Relaxed crystal structures

In2As2Te5 (P-3m1), relaxed in r2SCAN+rVV10:
{"group": "P-3m1", "cell": {"a": 4.219, "c": 16.929}, "sites": [["As", "2d", "1/3", "2/3", 0.0998], ["In", "2c", 0, 0, 0.318], ["Te", "1a", 0, 0, 0], ["Te", "2d", "1/3", "2/3", 0.4066], ["Te", "2d", "1/3", "2/3", 0.8049]]}

Ga2Sb2Te5 (P-3m1), relaxed in r2SCAN+rVV10:
{"group": "P-3m1", "cell": {"a": 4.165, "c": 17.585}, "sites": [["Sb", "2d", "1/3", "2/3", 0.1161], ["Ga", "2c", 0, 0, 0.3385], ["Te", "1a", 0, 0, 0], ["Te", "2d", "1/3", "2/3", 0.4118], ["Te", "2d", "1/3", "2/3", 0.7807]]}

Bi2Ga2Te5 (P-3m1), relaxed in r2SCAN+rVV10:
{"group": "P-3m1", "cell": {"a": 4.217, "c": 17.801}, "sites": [["Bi", "2d", "1/3", "2/3", 0.1199], ["Ga", "2c", 0, 0, 0.3448], ["Te", "1a", 0, 0, 0], ["Te", "2d", "1/3", "2/3", 0.4158], ["Te", "2d", "1/3", "2/3", 0.7749]]}

In2Sb2Te5 (P-3m1), relaxed in r2SCAN+rVV10:
{"group": "P-3m1", "cell": {"a": 4.299, "c": 17.721}, "sites": [["Sb", "2d", "1/3", "2/3", 0.1109], ["In", "2c", 0, 0, 0.3322], ["Te", "1a", 0, 0, 0], ["Te", "2d", "1/3", "2/3", 0.4139], ["Te", "2d", "1/3", "2/3", 0.7885]]}

Ga2As2Te5 (P-3m1), relaxed in r2SCAN+rVV10:
{"group": "P-3m1", "cell": {"a": 4.057, "c": 16.957}, "sites": [["As", "2d", "1/3", "2/3", 0.1077], ["Ga", "2c", 0, 0, 0.3267], ["Te", "1a", 0, 0, 0], ["Te", "2d", "1/3", "2/3", 0.4059], ["Te", "2d", "1/3", "2/3", 0.795]]}

Ga2As2Te5 (C2/m), relaxed in r2SCAN+rVV10:
{"group": "C2/m", "cell": {"a": 7.239, "b": 4.095, "c": 17.268, "beta": 96.2}, "sites": [["Ga", "4i", 0.0256, 0, 0.6711], ["As", "4i", 0.3457, 0, 0.1028], ["Te", "2a", 0, 0, 0], ["Te", "4i", 0.2651, 0, 0.8016], ["Te", "4i", 0.3225, 0, 0.4028]]}
